Relaxed surfaces of GaSi2Be2N5 (P21)

Miller indices refer to the conventional cell with roughly a = 5.1 Å, b = 4.8 Å, c = 7.8 Å, beta = 109.1°. A slab's termination, or an adsorbate's site, needn't be the most stable one. Unless it was free, the lattice is the bulk crystal's, which may come from another functional.

A (10-1) slab (12 Be, 6 Ga, 30 N and 12 Si atoms), relaxed in r2SCAN:
60
Lattice="4.7664 0 0 0 7.7396 0 0 0 27.8569" pbc="T T F"
N 2.851 5.219 7.042
Ga 4.676 5.07 7.084
N 0.709 3.451 7.357
Be 2.279 3.744 7.571
N 3.07 0.19 8.153
Si 2.429 6.356 8.24
Be 4.677 0.174 8.378
N 0.652 6.392 8.378
Si 0.037 2.933 8.831
N 3.04 2.945 8.896
Si 2.434 1.338 9.269
N 0.661 1.365 9.262
N 3.015 5.675 9.811
Si 0.002 5.74 9.928
N 0.606 4.101 10.084
Be 2.404 4.063 10.201
Be 4.732 0.757 10.933
N 3.002 0.919 10.854
N 0.452 6.783 11.203
Ga 2.38 6.911 11.213
Ga 4.747 3.462 11.802
N 2.829 3.585 11.817
Be 2.359 1.875 12.123
N 0.621 1.732 12.175
Be 0.017 6.314 12.847
N 2.989 6.251 12.942
Si 2.389 4.607 13.111
N 0.635 4.682 13.226
Si 0.02 1.256 13.704
N 3.025 1.258 13.757
N 0.642 7.415 14.1
Si 2.403 7.417 14.153
N 3.019 3.99 14.631
Si 0.006 4.066 14.746
N 0.605 2.421 14.915
Be 2.4 2.359 15.009
Be 4.742 6.797 15.734
N 3.004 6.941 15.682
N 0.446 5.088 16.04
Ga 2.364 5.211 16.055
Ga 4.763 1.761 16.644
N 2.835 1.89 16.654
Be 2.349 0.176 16.924
N 0.618 0.014 17.003
Be 0.021 4.61 17.656
N 2.989 4.572 17.773
Si 2.386 2.933 17.929
N 0.632 2.998 18.046
Si 0.05 7.335 18.588
N 3.044 7.308 18.595
N 0.657 5.727 18.961
Si 2.421 5.74 19.026
Be 2.294 0.76 19.479
N 3.036 2.28 19.479
Si 0.045 2.316 19.617
N 0.687 0.743 19.703
Be 4.662 4.929 20.285
N 3.093 5.222 20.5
N 0.468 3.454 20.815
Ga 2.293 3.602 20.773

A (001) slab (8 Be, 4 Ga, 20 N and 8 Si atoms), relaxed in r2SCAN with the first 16 atoms held:
40
Lattice="4.7664 0 0 0 5.1194 0 0 0 27.1464" pbc="T T F"
Be 2.362 4.243 11.414
Si 0.022 0.805 11.477
N 3.027 0.859 11.459
N 0.624 4.324 11.533
N 0.644 1.714 12.832
Si 2.406 1.768 12.814
N 3.007 3.368 12.758
Be 4.746 3.449 12.877
Be 0.018 0.894 14.288
N 2.99 1.011 14.318
Ga 2.369 4.293 14.27
N 0.449 4.318 14.387
N 0.638 1.794 15.701
Si 2.391 1.714 15.814
Si 0.008 3.431 15.777
N 3.021 3.351 15.89
N 0.488 1.779 7.117
Ga 2.318 1.88 7.133
N 3.085 3.54 7.062
Be 4.656 3.298 7.257
Si 0.027 0.843 8.449
N 0.658 4.336 8.378
Si 2.421 4.249 8.468
N 3.04 0.774 8.559
N 2.824 3.394 9.921
N 0.607 1.55 9.972
Be 2.4 1.692 10.019
Ga 4.749 3.393 10.034
N 2.838 0.827 17.202
Ga 4.761 0.863 17.321
N 0.602 4.132 17.267
Be 2.394 4.263 17.258
Si 0.031 3.391 18.814
N 3.036 3.433 18.79
N 0.636 1.8 18.865
Be 2.373 1.78 18.859
Si 2.331 4.576 19.869
Be 4.672 0.765 19.964
N 0.684 4.401 20.032
N 3.092 0.871 20.118
